Trigonal FrCsAg2Te2 from first principles

This crystal was built from FrKAg2Te2 (P-3m1; itself a constructed crystal) by replacing K by Cs.

We optimised the atoms and lattice with plane-wave HSE06 in our DFT code, keeping the symmetry. We then ran LDA+SOC (VASP) on the result. For comparison we relaxed it with r2SCAN (our DFT code) and r2SCAN+SOC (our DFT code).

Computing times, on virtual CPUs of a shared AMD EPYC server
Method | k-points | One run
HSE06 (our DFT code) | 6×6×3 | 49 s on 4 CPUs
HSE06 (VASP) | 3×3×2 | not given
r2SCAN (our DFT code) | 6×6×3 | 40 s on 1 CPU
LDA+SOC (VASP) | 6×6×3 | not given
MVS (VASP) | 6×6×3 | not given
r2SCAN+SOC (our DFT code) | 6×6×3 | 42 s on 2 CPUs
r2SCANh (VASP) | 3×3×2 | not given
One run is the wall time to compute the 6-atom cell from scratch, at fixed geometry with those k-points, plus any analysis of its bands, orbitals and charges, which differs between methods. Semilocal runs correct the energies, forces and stresses of HSE06 (VASP) and r2SCANh (VASP) for a coarse k-mesh, and a single run's time leaves them out.

Property | HSE06 | r2SCAN | r2SCAN+SOC | LDA+SOC
Band gap (eV) | 1.25 | 0.87 | 0.72 | 0.10
Formation energy (eV/atom) | −0.760 | −0.766 | −0.763 | n/a
Volume per atom (Å³) | 38.89 | 38.50 | 38.43 | n/a
Harmonic-mean electron mass (m_e) | n/a | 0.108 | 0.103 | n/a
Harmonic-mean hole mass (m_e) | n/a | 0.19 | 0.15 | n/a
Highest TO phonon at Γ (cm⁻¹) | 125 | 126 | n/a | n/a

In HSE06 the gap is direct; the valence edge is mainly Te p and Ag d; the conduction edge is mainly Ag s and Te s. MVS in the program VASP disagrees on the band gap, giving 1.63 eV.

At 0 K, HSE06 finds no imaginary vibration at the zone centre.

The crystal is trigonal (P-3m1). Its primitive cell in extended XYZ format, in Å:
6
Lattice="4.8613 0 0 -2.4306 4.21 0 0 0 11.4008" pbc="T T T"
Cs 0 0 5.7
Ag 0 2.807 2.888
Ag 2.431 1.403 8.513
Te 0 2.807 8.507
Te 2.431 1.403 2.893
Fr 0 0 0